Relaxed point defects in Sc2GeO5 (C2/c)

Each is one defect in a periodic cell, named by the atoms that it adds and removes. Nearby atoms may have rearranged, and its site needn't be the most stable one. Unless it was free, the lattice is the bulk crystal's, which may come from another functional.

One interstitial Sc atom (Ge12O60Sc25, charge +3), loosely relaxed in r2SCAN:
97
Lattice="-5.2448 0 8.6776 -6.9793 9.7997 -0.0896 -6.9793 -9.7997 -0.0896" pbc="T T T"
Sc -7.692 4.949 -0.029
O -10.028 2.695 0.316
O -2.99 -0.568 0.399
O -9.981 -3.881 0.571
O -9.514 -1.155 0.838
O -7.832 -5.491 0.908
O -7.667 0.662 0.886
O -9.553 5.277 0.936
O -7.718 7.029 0.873
O -13.686 0.075 0.95
O -2.366 1.934 1.108
O -6.564 3.535 1.068
Sc -9.88 -5.943 1.206
O -6.772 -2.659 1.221
Sc -2.736 -2.503 1.231
Sc -9.713 0.85 1.219
O -5.315 -5.582 1.417
Ge -10.609 -2.426 1.365
Ge -10.557 3.934 1.443
O -12.297 -2.169 1.59
Ge -3.463 0.615 1.611
O -5.151 1.117 1.651
Sc -8.277 -3.801 2.007
Ge -13.122 0.618 2.528
O -11.433 1.114 2.487
O -4.302 -2.16 2.572
O -11.3 -5.55 2.696
Ge -6.053 3.934 2.699
Ge -5.992 -2.403 2.823
Sc -6.716 -5.93 2.934
O -9.816 -2.768 2.942
Sc -13.863 -2.505 2.929
Sc -6.869 0.856 2.938
O -14.215 1.939 3.03
O -10.068 3.561 3.091
O -8.768 -5.494 3.172
O -2.896 0.079 3.188
O -7.055 5.271 3.221
O -8.912 0.686 3.25
O -8.879 7.042 3.283
O -7.073 -1.131 3.379
O -6.665 -3.884 3.515
O -13.591 -0.568 3.738
O -6.529 2.692 3.844
Sc -10.34 1.68 4.247
Sc -8.91 4.953 4.193
Sc -8.982 -1.428 4.255
Sc -10.254 8.023 4.283
Sc -8.864 -8.484 4.354
Sc -10.237 -5.124 4.495
O -12.658 -2.658 4.723
O -12.785 3.898 4.72
O -5.625 0.584 4.753
O -10.262 -7.199 5.116
O -5.282 -2.122 5.12
O -10.358 -0.471 5.228
O -9.299 -3.436 5.323
O -12.152 1.32 5.256
O -10.315 5.964 5.254
O -16.329 -0.373 5.423
O -9.29 3.108 5.368
Sc -12.355 -0.714 5.522
O -12.098 -5.295 5.6
Sc -5.353 2.445 5.603
Sc -12.328 5.718 5.619
Ge -6.174 -0.724 5.773
Ge -13.111 -3.857 5.918
O -14.821 2.08 5.94
Ge -13.15 2.616 5.882
O -7.881 -1.04 5.992
O -7.844 5.522 5.97
O -13.966 -1.045 6.833
Ge -8.718 -3.866 6.936
O -6.995 2.088 6.873
Ge -8.67 2.613 6.929
O -13.981 5.534 6.875
Ge -15.673 -0.714 7.03
Sc -16.438 2.441 7.22
O -9.697 -5.31 7.289
Sc -9.487 -0.721 7.294
Sc -9.467 5.729 7.26
O -5.523 -0.407 7.392
O -12.527 3.109 7.442
O -12.53 -3.427 7.53
O -9.671 1.313 7.542
O -11.486 -0.432 7.571
O -11.502 5.941 7.597
O -11.547 -7.249 7.669
O -16.582 -2.092 7.683
O -9.183 -2.653 8.11
O -16.169 0.59 8.08
O -9.059 3.874 8.104
Sc -11.597 -5.178 8.251
Sc -12.974 -8.511 8.449
Sc -12.858 -1.364 8.578
Sc -11.482 1.674 8.562
Sc -11.589 8.017 8.551

One interstitial Sc atom (Ge12O60Sc25, charge +4, atomic moments summing to 0.9 μB), loosely relaxed in r2SCAN:
97
Lattice="-5.2448 0 8.6776 -6.9793 9.7997 -0.0896 -6.9793 -9.7997 -0.0896" pbc="T T T"
Sc -7.688 4.957 -0.025
O -10.032 2.691 0.308
O -2.98 -0.556 0.403
O -9.99 -3.881 0.577
O -9.509 -1.156 0.813
O -7.881 -5.476 0.896
O -7.655 0.655 0.885
O -9.559 5.28 0.925
O -7.714 7.027 0.882
O -13.703 0.078 0.952
O -2.375 1.953 1.112
O -6.55 3.543 1.077
Sc -9.941 -5.932 1.172
O -6.769 -2.668 1.221
Sc -2.732 -2.499 1.233
Sc -9.731 0.843 1.206
Ge -10.617 -2.414 1.35
O -5.321 -5.586 1.414
Ge -10.556 3.936 1.43
O -12.298 -2.14 1.598
Ge -3.457 0.623 1.621
O -5.148 1.12 1.663
Sc -8.284 -3.78 2.022
Ge -13.129 0.623 2.522
O -11.438 1.113 2.478
O -4.299 -2.142 2.564
O -11.295 -5.562 2.71
Ge -6.054 3.934 2.715
Ge -5.984 -2.399 2.821
O -9.817 -2.746 2.929
Sc -13.869 -2.501 2.923
Sc -6.854 0.848 2.949
Sc -6.657 -5.921 2.975
O -14.206 1.956 3.029
O -10.08 3.565 3.081
O -8.725 -5.484 3.156
O -2.883 0.078 3.19
O -8.924 0.676 3.249
O -7.046 5.276 3.234
O -8.882 7.035 3.279
O -7.082 -1.14 3.379
O -6.649 -3.882 3.521
O -13.61 -0.555 3.741
O -6.536 2.689 3.852
Sc -10.355 1.714 4.23
Sc -8.913 4.96 4.186
Sc -8.979 -1.446 4.265
Sc -10.25 8.028 4.279
Sc -8.84 -8.505 4.357
Sc -10.247 -5.164 4.503
O -12.657 -2.655 4.732
O -12.757 3.894 4.739
O -5.63 0.579 4.751
O -10.252 -7.205 5.114
O -5.275 -2.118 5.117
O -10.355 -0.475 5.241
O -9.275 -3.465 5.301
O -12.141 1.324 5.258
O -10.311 5.966 5.257
O -16.321 -0.38 5.428
O -9.296 3.112 5.356
Sc -12.381 -0.71 5.505
O -12.087 -5.298 5.592
Sc -5.358 2.431 5.608
Sc -12.324 5.729 5.625
Ge -6.17 -0.729 5.777
Ge -13.117 -3.871 5.904
O -14.812 2.079 5.944
Ge -13.141 2.614 5.899
O -7.878 -1.051 5.999
O -7.844 5.503 5.969
O -13.962 -1.051 6.829
Ge -8.712 -3.869 6.936
O -7.004 2.094 6.873
Ge -8.68 2.613 6.914
O -13.982 5.519 6.873
Ge -15.67 -0.721 7.036
Sc -16.436 2.429 7.214
Sc -9.481 5.736 7.244
O -9.703 -5.311 7.284
Sc -9.456 -0.713 7.314
O -5.523 -0.401 7.392
O -12.562 -3.462 7.545
O -9.681 1.319 7.548
O -12.523 3.115 7.456
O -11.483 -0.448 7.56
O -11.51 5.954 7.595
O -11.553 -7.247 7.674
O -16.579 -2.095 7.696
O -9.182 -2.65 8.101
O -16.176 0.585 8.08
O -9.091 3.874 8.087
Sc -11.574 -5.208 8.251
Sc -12.991 -8.518 8.451
Sc -12.858 -1.383 8.574
Sc -11.468 1.71 8.581
Sc -11.591 8.024 8.555

One interstitial Sc atom (Ge12O60Sc25, charge +2, atomic moments summing to 0.9 μB), loosely relaxed in r2SCAN:
97
Lattice="-5.2448 0 8.6776 -6.9793 9.7997 -0.0896 -6.9793 -9.7997 -0.0896" pbc="T T T"
Sc -7.629 -1.423 -0.095
Sc -7.675 4.945 -0.05
O -10.039 2.695 0.312
O -3.034 -0.585 0.415
O -10.022 -3.868 0.511
O -9.535 -1.158 0.828
O -7.816 -5.615 0.865
O -7.677 0.652 0.89
O -9.52 5.277 0.937
O -7.712 7.058 0.868
O -13.675 0.096 0.952
O -2.396 1.934 1.109
O -6.57 3.529 1.067
Sc -9.868 -5.897 1.212
O -6.741 -2.732 1.189
Sc -2.729 -2.502 1.246
Sc -9.715 0.845 1.212
O -5.284 -5.519 1.414
Ge -10.586 -2.449 1.394
Ge -10.542 3.944 1.439
O -12.281 -2.164 1.566
Ge -3.482 0.62 1.612
O -5.173 1.109 1.653
Sc -8.27 -3.889 2.044
Ge -13.109 0.621 2.533
O -11.418 1.11 2.488
O -4.3 -2.153 2.588
O -11.322 -5.502 2.702
Ge -6.061 3.942 2.696
Ge -5.996 -2.424 2.783
Sc -6.723 -5.888 2.919
Sc -13.859 -2.504 2.904
Sc -6.875 0.853 2.941
O -9.833 -2.8 2.975
O -14.194 1.936 3.031
O -10.049 3.548 3.08
O -8.784 -5.607 3.239
O -2.913 0.103 3.194
O -7.076 5.275 3.21
O -8.91 0.674 3.252
O -8.873 7.067 3.283
O -7.059 -1.143 3.357
O -6.579 -3.86 3.624
O -13.549 -0.587 3.728
O -6.533 2.699 3.84
Sc -10.339 1.668 4.248
Sc -8.921 4.948 4.196
Sc -8.873 -8.406 4.314
Sc -8.962 -1.456 4.256
Sc -10.249 8.055 4.293
Sc -10.246 -5.122 4.493
O -12.664 -2.675 4.718
O -12.737 3.879 4.722
O -5.657 0.604 4.764
O -10.292 -7.194 5.136
O -5.222 -2.066 5.215
O -10.349 -0.497 5.227
O -10.326 5.95 5.233
O -9.28 -3.432 5.324
O -12.143 1.299 5.277
O -16.294 -0.318 5.389
O -9.28 3.086 5.36
Sc -12.345 -0.736 5.525
O -12.111 -5.295 5.607
Sc -5.369 2.454 5.623
Sc -12.347 5.736 5.562
Ge -6.167 -0.695 5.815
Ge -13.13 -3.867 5.913
O -14.823 2.104 5.92
Ge -13.141 2.614 5.874
O -7.874 -1.044 5.998
O -7.859 5.507 5.968
O -13.964 -1.047 6.829
Ge -8.704 -3.876 6.932
O -7.004 2.109 6.899
Ge -8.687 2.613 6.941
O -13.973 5.508 6.86
Ge -15.67 -0.693 7.001
Sc -16.442 2.448 7.202
O -9.697 -5.308 7.273
Sc -9.492 -0.739 7.298
Sc -9.483 5.738 7.268
O -5.545 -0.339 7.433
O -12.558 -3.424 7.524
O -9.685 1.296 7.534
O -12.545 3.082 7.454
O -16.624 -2.061 7.585
O -11.489 -0.475 7.585
O -11.507 5.945 7.593
O -11.53 -7.231 7.665
O -9.166 -2.669 8.112
O -16.161 0.6 8.066
O -9.108 3.87 8.097
Sc -11.595 -5.161 8.273
Sc -12.966 -8.424 8.5
Sc -11.579 8.049 8.536
Sc -11.494 1.656 8.565

One interstitial Ge atom (Ge13O60Sc24, charge +4), loosely relaxed in r2SCAN:
97
Lattice="-5.2448 0 8.6776 -6.9793 9.7997 -0.0896 -6.9793 -9.7997 -0.0896" pbc="T T T"
Sc -7.691 4.955 -0.033
O -10.048 2.694 0.297
O -2.947 -0.541 0.39
O -9.694 -3.887 0.689
O -9.518 -1.096 0.785
O -7.671 0.693 0.899
O -9.536 5.281 0.92
O -7.684 7.032 0.886
O -7.759 -5.409 1.027
O -13.678 0.038 0.97
O -2.339 1.952 1.112
O -6.543 3.556 1.062
Sc -9.883 -5.939 1.236
Sc -2.727 -2.496 1.221
Sc -9.718 0.872 1.229
O -7.019 -2.759 1.32
Ge -10.512 -2.432 1.306
O -5.29 -5.544 1.419
Ge -10.54 3.941 1.434
O -12.2 -2.254 1.627
Ge -3.452 0.633 1.604
O -5.137 1.141 1.649
Ge -8.286 -3.899 2.084
O -4.378 -2.226 2.504
Ge -13.136 0.63 2.541
O -11.456 1.154 2.498
O -11.293 -5.529 2.717
Ge -6.043 3.946 2.7
Sc -6.692 -5.951 2.906
O -9.565 -2.761 2.857
Sc -13.844 -2.498 2.92
Ge -6.06 -2.414 2.862
Sc -6.875 0.879 2.924
O -14.254 1.944 3.035
O -8.809 -5.403 3.143
O -10.037 3.557 3.074
O -2.908 0.051 3.178
O -7.045 5.285 3.217
O -8.891 7.041 3.244
O -8.924 0.706 3.254
O -7.079 -1.088 3.368
O -6.843 -3.888 3.489
O -13.609 -0.557 3.753
O -6.531 2.706 3.846
Sc -8.896 4.962 4.155
Sc -10.284 8.003 4.226
Sc -8.958 -1.403 4.273
Sc -10.341 1.705 4.258
Sc -8.859 -8.568 4.391
Sc -10.256 -5.157 4.576
O -12.611 -2.651 4.707
O -12.81 3.912 4.711
O -5.615 0.576 4.76
O -5.345 -2.165 5.017
O -10.26 -7.231 5.119
O -10.345 -0.45 5.241
O -10.341 5.961 5.214
O -9.345 -3.421 5.323
O -12.153 1.334 5.27
O -16.348 -0.469 5.444
O -9.312 3.161 5.402
Sc -12.341 -0.704 5.529
O -12.115 -5.306 5.623
Sc -5.377 2.43 5.609
Sc -12.361 5.71 5.639
Ge -6.162 -0.746 5.76
Ge -13.098 -3.835 5.904
Ge -13.166 2.625 5.882
O -7.837 5.58 5.925
O -7.867 -1.059 6.006
O -14.829 2.059 5.952
O -13.958 -1.053 6.827
Ge -8.744 -3.843 6.933
O -7.012 2.06 6.877
Ge -8.671 2.637 6.949
O -14.008 5.55 6.876
Ge -15.668 -0.756 7.06
Sc -9.514 5.7 7.127
O -9.72 -5.31 7.24
Sc -16.459 2.421 7.227
Sc -9.484 -0.697 7.302
O -5.476 -0.474 7.374
O -12.53 3.142 7.431
O -12.502 -3.419 7.518
O -11.481 -0.455 7.6
O -9.682 1.344 7.562
O -11.518 5.967 7.562
O -11.581 -7.25 7.702
O -16.479 -2.19 7.778
O -9.204 -2.641 8.122
O -16.227 0.559 8.065
O -9.011 3.939 8.111
Sc -11.589 -5.173 8.237
Sc -12.987 -8.59 8.436
Sc -12.874 -1.409 8.566
Sc -11.499 1.688 8.568
Sc -11.535 7.995 8.584

One interstitial Ge atom (Ge13O60Sc24, charge +2), loosely relaxed in r2SCAN:
97
Lattice="-5.2448 0 8.6776 -6.9793 9.7997 -0.0896 -6.9793 -9.7997 -0.0896" pbc="T T T"
Sc -7.732 4.995 -0.051
Ge -8.202 -3.526 0.333
Sc -7.563 -1.041 0.309
O -10.134 2.72 0.324
O -10.262 -3.906 0.398
O -2.955 -0.523 0.405
O -6.194 -3.118 0.765
O -7.73 0.915 0.88
O -7.724 7.048 0.895
O -13.655 0.043 1.027
O -6.617 3.623 1.048
O -7.932 -5.211 1.089
O -9.653 -1.089 1.102
O -2.368 2.014 1.086
O -9.575 5.273 1.059
Sc -9.817 0.909 1.235
Sc -9.892 -5.858 1.262
Sc -2.725 -2.479 1.271
Ge -10.588 -2.523 1.493
O -12.297 -2.259 1.581
Ge -3.463 0.678 1.578
O -5.149 1.19 1.594
Ge -10.551 3.894 1.552
O -5.309 -5.625 1.72
O -11.377 -5.377 2.532
Ge -5.965 -2.629 2.455
O -4.314 -2.07 2.572
O -7.113 -1.26 2.574
Ge -13.077 0.65 2.585
O -11.377 1.102 2.571
Ge -6.096 3.998 2.674
Sc -13.884 -2.447 2.941
Sc -6.863 0.829 2.892
O -9.916 -3.021 3.044
O -14.122 2.006 3
Sc -6.977 -5.726 3.052
O -9.901 3.375 3.092
O -2.925 0.234 3.193
O -8.834 0.557 3.341
O -7.051 5.309 3.348
O -8.892 7.129 3.323
O -8.986 -6.028 3.472
O -6.51 -3.762 3.679
O -6.504 2.672 3.742
O -13.423 -0.588 3.783
Sc -8.929 -1.501 4.106
Sc -10.296 -4.737 4.234
Sc -8.969 4.88 4.196
Sc -10.246 8.233 4.242
Sc -8.9 -8.181 4.293
Sc -10.286 1.544 4.34
O -5.759 0.511 4.666
O -12.818 3.891 4.691
O -12.725 -2.687 4.859
O -12.048 -5.379 5.197
O -10.347 -0.617 5.205
O -10.394 5.746 5.243
O -5.076 -2.031 5.325
O -16.046 -0.337 5.311
O -10.421 -7.576 5.429
O -9.254 -3.393 5.36
O -12.105 1.29 5.403
O -9.205 3.007 5.354
Sc -5.4 2.389 5.514
Sc -12.384 5.763 5.502
Ge -13.185 -4.131 5.717
Sc -12.349 -0.761 5.662
O -7.834 -1.08 5.837
Ge -6.124 -0.729 5.846
O -14.828 2.183 5.928
Ge -13.137 2.638 5.877
O -7.919 5.36 5.959
O -13.981 5.44 6.836
Ge -8.696 -3.914 6.939
O -6.921 2.12 6.919
Ge -8.615 2.595 6.947
Ge -15.603 -0.715 6.972
O -13.87 -1.008 7.113
Sc -9.447 -0.772 7.249
Sc -16.495 2.384 7.202
Sc -9.601 5.692 7.22
O -9.706 -5.308 7.356
O -12.692 -4.148 7.431
O -12.493 3.172 7.42
O -16.623 -2.074 7.457
O -5.529 -0.342 7.455
O -9.646 1.265 7.466
O -11.556 6.007 7.62
O -11.41 -0.521 7.703
O -11.521 -7.205 7.991
O -8.986 -2.63 8.083
O -16.139 0.558 8.06
O -9.125 3.8 8.127
Sc -11.347 -5.266 8.543
Sc -11.415 1.81 8.525
Sc -12.948 -8.51 8.551
Sc -11.534 8.002 8.551

One interstitial Ge atom (Ge13O60Sc24, charge +3, atomic moments summing to 0.8 μB), loosely relaxed in r2SCAN:
97
Lattice="-5.2448 0 8.6776 -6.9793 9.7997 -0.0896 -6.9793 -9.7997 -0.0896" pbc="T T T"
Sc -7.736 4.994 -0.057
Ge -8.202 -3.613 0.278
Sc -7.532 -1.003 0.301
O -10.092 -3.855 0.396
O -2.941 -0.537 0.401
O -10.166 2.697 0.35
O -6.444 -2.963 0.809
O -7.724 0.925 0.874
O -7.718 7.037 0.897
O -7.911 -5.244 1.045
O -13.649 0.012 1.028
O -9.565 5.259 1.036
O -9.569 -1.139 1.09
O -2.369 1.987 1.107
O -6.616 3.633 1.057
Sc -9.814 0.893 1.246
Sc -9.874 -5.9 1.307
Sc -2.732 -2.5 1.265
Ge -10.567 -2.513 1.527
Ge -10.566 3.907 1.549
O -12.277 -2.314 1.562
Ge -3.474 0.652 1.579
O -5.153 1.181 1.598
O -5.317 -5.539 1.672
O -11.377 -5.275 2.496
Ge -6.031 -2.581 2.53
O -4.351 -2.125 2.538
Ge -13.079 0.643 2.581
O -11.377 1.081 2.569
O -7.134 -1.2 2.678
Ge -6.08 4.032 2.673
Sc -13.894 -2.44 2.921
Sc -6.874 0.875 2.907
Sc -6.968 -5.734 3.04
O -14.121 2.007 2.979
O -9.868 -3.009 3.055
O -9.955 3.411 3.112
O -2.944 0.198 3.195
O -8.85 0.599 3.332
O -8.906 7.112 3.293
O -9.001 -6.028 3.42
O -7.04 5.32 3.386
O -6.571 -3.77 3.688
O -6.456 2.704 3.747
O -13.437 -0.589 3.779
Sc -8.92 -1.474 4.134
Sc -10.28 -4.722 4.237
Sc -8.973 4.888 4.197
Sc -10.252 8.204 4.232
Sc -8.898 -8.218 4.284
Sc -10.292 1.573 4.343
O -5.793 0.532 4.685
O -12.825 3.899 4.686
O -12.689 -2.682 4.825
O -12.014 -5.374 5.224
O -10.341 -0.591 5.214
O -10.392 5.776 5.244
O -5.111 -2.034 5.268
O -16.035 -0.383 5.311
O -10.405 -7.602 5.423
O -9.274 -3.38 5.379
O -12.106 1.292 5.394
O -9.207 3.034 5.376
Sc -5.386 2.387 5.523
Sc -12.403 5.766 5.512
Ge -13.178 -4.122 5.668
Sc -12.337 -0.762 5.652
Ge -6.134 -0.733 5.841
O -7.841 -1.09 5.874
O -14.817 2.159 5.907
Ge -13.133 2.637 5.869
O -7.905 5.373 5.968
O -6.907 2.167 6.949
O -13.998 5.492 6.851
Ge -8.724 -3.908 6.957
Ge -15.576 -0.762 6.967
Ge -8.608 2.624 6.97
O -13.849 -1.112 7.12
Sc -16.453 2.339 7.191
Sc -9.61 5.692 7.19
O -9.691 -5.348 7.339
Sc -9.45 -0.76 7.261
O -12.662 -4.103 7.402
O -5.521 -0.364 7.447
O -12.506 3.182 7.416
O -16.614 -2.098 7.478
O -9.629 1.287 7.492
O -11.561 6.004 7.601
O -11.412 -0.485 7.688
O -11.495 -7.27 7.992
O -9.101 -2.656 8.12
O -16.073 0.522 8.059
O -9.118 3.833 8.159
Sc -11.352 -5.365 8.473
Sc -11.405 1.84 8.53
Sc -11.532 7.985 8.542
Sc -12.961 -8.555 8.553

O in place of one Sc atom (Ge12O61Sc23, charge +1, atomic moments summing to 1.7 μB), loosely relaxed in r2SCAN:
96
Lattice="-5.2448 0 8.6776 -6.9793 9.7997 -0.0896 -6.9793 -9.7997 -0.0896" pbc="T T T"
Sc -7.687 -8.1 -0.054
Sc -7.699 -1.673 -0.039
Sc -6.187 8.435 -0.028
O -10.159 2.626 0.448
O -10.22 -3.874 0.516
O -2.979 -0.565 0.46
O -7.559 7.075 0.468
O -7.703 -5.903 0.936
O -7.753 0.63 0.888
O -6.631 -3.081 1.016
O -9.492 -1.292 1.016
O -6.537 3.49 1.004
O -9.359 5.26 0.99
O -13.684 0.292 1.056
O -2.504 2.046 1.081
Sc -2.561 -2.463 1.2
Sc -9.705 -5.747 1.295
Sc -9.741 0.737 1.256
Ge -10.514 4.027 1.414
Ge -3.562 0.713 1.51
O -5.223 -5.361 1.637
Ge -10.548 -2.563 1.619
O -5.283 1.018 1.613
O -12.21 -1.986 1.654
O -4.315 -2.161 2.514
O -11.335 -5.57 2.63
Ge -6.012 -2.618 2.588
O -11.351 1.13 2.595
Ge -13.056 0.713 2.653
Ge -6.092 3.908 2.655
Sc -6.881 -5.736 2.94
Sc -6.892 0.739 2.943
Sc -13.749 -2.413 3.013
O -6.903 5.424 2.985
O -8.761 7.7 3.025
O -7.056 -1.3 3.135
O -14.087 2.045 3.141
O -10.05 3.479 3.138
O -9.986 -3.041 3.201
O -3.064 0.441 3.188
O -8.892 0.488 3.298
O -8.883 -5.9 3.372
O -6.514 -3.843 3.75
O -13.395 -0.532 3.827
O -6.556 2.645 3.774
O -9.56 4.611 3.946
O -10.457 5.533 4.079
Sc -10.304 8.483 4.076
Sc -8.951 -7.988 4.231
Sc -8.846 -1.653 4.249
Sc -10.366 -4.952 4.381
Sc -10.303 1.363 4.418
O -5.655 0.519 4.736
O -12.745 3.82 4.709
O -12.667 -2.682 4.784
O -10.384 -7.059 5.27
O -10.27 -0.62 5.29
O -16.275 -0.143 5.327
O -12.277 -5.293 5.369
O -9.285 -3.511 5.44
O -4.955 -2.068 5.384
O -12.131 1.222 5.498
O -9.416 2.761 5.487
Sc -12.431 5.702 5.459
Sc -5.422 2.457 5.607
Sc -12.323 -0.816 5.665
Ge -13.309 -3.934 5.851
Ge -6.034 -0.732 5.915
O -14.895 2.211 5.914
Ge -13.177 2.586 5.879
O -8.063 5.76 5.893
O -7.743 -1.171 5.996
O -13.93 5.479 6.831
O -14.017 -1.075 6.906
Ge -15.734 -0.693 6.908
O -6.993 2.074 6.935
Ge -8.668 -3.943 7.02
Ge -8.696 2.509 7.042
Sc -16.52 2.459 7.247
O -11.31 5.436 7.152
Sc -9.459 -0.812 7.327
O -16.772 -2.043 7.43
Sc -9.329 5.715 7.404
O -12.731 -3.549 7.482
O -5.451 -0.124 7.466
O -12.716 3.011 7.517
O -9.653 -5.287 7.601
O -11.529 -7.073 7.674
O -11.485 -0.72 7.667
O -9.681 1.206 7.734
O -16.21 0.525 8.097
O -8.897 3.853 8.135
O -9.068 -2.674 8.158
Sc -11.577 -4.94 8.525
Sc -12.76 4.952 8.537
Sc -11.6 1.596 8.56

O in place of one Sc atom (Ge12O61Sc23, charge +3), loosely relaxed in r2SCAN:
96
Lattice="-5.2448 0 8.6776 -6.9793 9.7997 -0.0896 -6.9793 -9.7997 -0.0896" pbc="T T T"
Sc -6.305 -4.741 -0.071
Sc -7.583 4.977 -0.069
Sc -7.713 -8.166 0.006
Sc -7.695 -1.561 -0.03
O -10.062 2.272 0.085
O -10.048 -3.784 0.377
O -3.096 -0.705 0.448
O -7.696 -5.998 0.666
O -9.538 5.019 0.826
O -7.742 7.062 0.853
O -13.602 0.241 0.967
O -7.644 0.624 0.979
O -2.506 1.947 1.047
O -6.554 3.508 0.969
Sc -9.706 -5.752 1.141
O -6.661 -3.061 1.087
O -9.465 -1.209 1.086
Sc -2.748 -2.644 1.299
Ge -10.557 3.678 1.346
O -5.266 -5.697 1.538
Ge -10.554 -2.533 1.494
Sc -9.565 0.724 1.535
O -12.263 -2.146 1.566
Ge -3.496 0.574 1.594
O -5.179 1.065 1.632
O -11.325 -5.453 2.492
O -4.343 -2.149 2.604
Ge -13.052 0.619 2.595
Ge -6.054 3.955 2.572
Ge -6.03 -2.611 2.673
O -11.339 0.984 2.658
Sc -13.888 -2.493 2.865
Sc -6.789 0.709 2.938
O -9.845 3.241 2.901
Sc -6.877 -5.797 3.002
O -14.107 1.975 3.046
O -9.997 -2.95 3.112
O -7.088 5.263 3.139
O -7.065 -1.306 3.216
O -2.909 0.164 3.202
O -8.914 7.056 3.249
O -8.896 -5.852 3.278
O -8.804 0.538 3.45
O -6.573 2.678 3.671
O -6.311 -3.94 3.76
O -13.628 -0.567 3.762
Sc -10.291 -4.692 4.149
Sc -8.928 4.871 4.154
Sc -8.78 -8.364 4.268
Sc -8.901 -1.563 4.254
Sc -10.281 8.088 4.308
Sc -10.29 1.528 4.41
O -12.694 -2.659 4.674
O -5.742 0.611 4.811
O -12.965 3.806 4.806
O -10.294 5.928 5.199
O -12.057 -5.27 5.289
O -9.159 -3.461 5.347
O -10.352 -0.629 5.277
O -9.244 3.062 5.337
O -10.396 -7.223 5.352
O -16.412 -0.163 5.397
O -12.087 1.259 5.407
O -5.128 -2.01 5.452
Sc -5.702 2.531 5.469
Sc -12.302 5.721 5.543
Sc -12.37 -0.764 5.597
Ge -13.114 -3.923 5.811
Ge -13.242 2.495 5.94
O -7.835 5.429 5.909
O -7.856 -1.077 6.023
Ge -6.147 -0.666 5.962
O -14.822 1.701 5.971
O -10.224 -7.132 6.714
Ge -8.645 -3.951 6.942
O -13.909 5.541 6.892
O -13.997 -0.842 6.972
Ge -15.637 -0.2 6.984
O -7 2.272 6.979
Ge -8.731 2.688 6.981
O -11.456 -7.136 7.266
Sc -9.522 -0.766 7.302
Sc -9.405 5.961 7.291
O -12.593 -3.395 7.409
O -9.803 -5.22 7.456
O -9.698 1.297 7.475
O -12.643 3.042 7.492
O -16.601 -1.61 7.619
O -5.602 -0.154 7.555
O -11.391 6.046 7.642
O -11.499 -0.581 7.696
O -9.109 3.98 8.088
O -9.237 -2.797 8.153
O -16.105 1.017 8.451
Sc -11.555 8.152 8.544
Sc -11.527 1.615 8.553

O in place of one Sc atom (Ge12O61Sc23, charge -1), loosely relaxed in r2SCAN:
96
Lattice="-5.2448 0 8.6776 -6.9793 9.7997 -0.0896 -6.9793 -9.7997 -0.0896" pbc="T T T"
Sc -6.266 -4.623 -0.058
Sc -7.732 -1.463 -0.007
Sc -6.331 8.418 0.018
O -7.627 -6.015 0.334
O -10.042 -3.767 0.329
O -3.235 -0.594 0.443
O -9.555 2.814 0.552
O -7.646 0.502 0.945
O -9.463 5.388 0.882
O -9.628 -1.13 0.96
O -13.583 0.419 0.97
O -6.589 3.3 1.038
O -7.771 7.57 1.029
Sc -9.573 -5.693 1.061
O -2.459 2.003 1.103
O -6.747 -2.945 1.154
Sc -2.758 -2.411 1.302
Sc -9.632 0.925 1.303
Ge -10.517 4.041 1.373
Ge -10.542 -2.55 1.495
O -12.248 -2.162 1.562
Ge -3.471 0.657 1.643
O -5.261 -5.373 1.668
O -5.184 1.035 1.709
O -11.307 -5.409 2.35
O -11.398 1.402 2.422
Ge -13.048 0.813 2.597
Ge -6.016 3.936 2.565
O -4.434 -2.177 2.679
Ge -6.149 -2.535 2.765
O -8.674 -5.438 2.895
Sc -13.887 -2.445 2.853
Sc -6.894 0.81 2.984
O -7.066 5.271 3.047
Sc -6.731 -5.696 3.086
O -10.033 -3.013 3.101
O -2.81 0.027 3.145
O -14.163 2.091 3.111
O -10.079 3.857 3.1
O -8.902 1.048 3.24
O -7.242 -1.239 3.268
O -8.909 7.062 3.373
O -13.444 -0.514 3.671
O -6.377 2.696 3.758
O -6.486 -3.812 3.926
Sc -10.233 -5.032 4.098
Sc -10.336 2.088 4.125
Sc -8.874 5.093 4.221
Sc -8.88 -8.398 4.341
Sc -8.908 -1.999 4.423
Sc -10.365 8.025 4.359
O -10.319 -7.074 4.552
O -12.85 -2.647 4.695
O -5.692 0.534 4.777
O -12.62 3.767 4.775
O -11.907 1.19 5.181
O -10.345 5.999 5.304
O -12.037 -5.25 5.396
O -9.198 -3.795 5.403
O -10.379 -1.121 5.361
O -16.431 -0.282 5.387
Sc -5.177 2.467 5.444
O -9.18 3.213 5.357
O -5.193 -2.041 5.571
Sc -12.328 -0.824 5.552
Sc -12.344 5.701 5.707
O -14.69 1.74 5.845
Ge -13.091 2.381 5.788
Ge -13.103 -3.921 5.87
O -7.891 -1.058 5.981
Ge -6.193 -0.646 5.977
O -7.845 5.519 6.024
O -6.867 2.243 6.833
O -14.052 5.175 6.844
O -14.052 -0.96 6.932
Ge -8.591 2.632 6.908
Ge -15.767 -0.603 6.97
Ge -8.763 -4.147 7.086
O -11.214 -7.893 7.259
Sc -9.513 -0.813 7.272
Sc -9.568 5.756 7.338
O -12.499 -3.271 7.399
O -9.617 1.274 7.389
O -12.523 2.751 7.407
O -16.795 -1.959 7.504
O -5.795 -0.214 7.62
O -16.861 1.986 7.616
O -11.524 -0.496 7.661
O -11.585 5.568 7.674
O -9.85 -5.331 7.76
O -9.108 -2.713 8.068
O -9.026 3.866 8.078
O -16.381 0.612 8.202
Sc -13.08 4.418 8.536
Sc -12.92 -8.074 8.554
Sc -11.421 1.467 8.571
